Relaxed crystal structures

MgHg2S3 (Imm2), relaxed in r2SCAN+rVV10:
{"group": "Imm2", "cell": {"a": 4.125, "b": 12.313, "c": 5.781}, "sites": [["Mg", "2a", 0, 0, 0], ["Hg", "4d", 0, 0.3348, 0.0057], ["S", "2b", 0, 0.5, 0.2739], ["S", "4d", 0, 0.161, 0.2455]]}
